Relaxed crystal structures

W3Ru5B2 (P4/mbm), relaxed in r2SCAN:
{"group": "P4/mbm", "cell": {"a": 9.462, "c": 2.862}, "sites": [["W", "2a", 0, 0, 0], ["W", "4g", 0.1794, 0.6794, 0], ["Ru", "2c", 0, 0.5, 0.5], ["Ru", "8j", 0.0721, 0.2204, 0.5], ["B", "4g", 0.3791, 0.8791, 0]]}

W3Ru5B2 (P2/m), no spin, relaxed in r2SCAN:
{"group": "P2/m", "cell": {"a": 9.191, "b": 2.851, "c": 9.759, "beta": 90.33}, "sites": [["W", "1a", 0, 0, 0], ["W", "1g", 0.5, 0, 0.5], ["W", "2m", 0.2019, 0, 0.6584], ["W", "2m", 0.2962, 0, 0.1574], ["Ru", "1e", 0.5, 0.5, 0], ["Ru", "1f", 0, 0.5, 0.5], ["Ru", "2n", 0.0453, 0.5, 0.2257], ["Ru", "2n", 0.2217, 0.5, 0.9038], ["Ru", "2n", 0.2785, 0.5, 0.4074], ["Ru", "2n", 0.4546, 0.5, 0.7241], ["B", "2m", 0.113, 0, 0.3729], ["B", "2m", 0.3867, 0, 0.8722]]}

Ta2WB2 (P4/mbm), relaxed in r2SCAN:
{"group": "P4/mbm", "cell": {"a": 6.094, "c": 3.275}, "sites": [["Ta", "4g", 0.1771, 0.6771, 0], ["W", "2b", 0, 0, 0.5], ["B", "4h", 0.3891, 0.8891, 0.5]]}
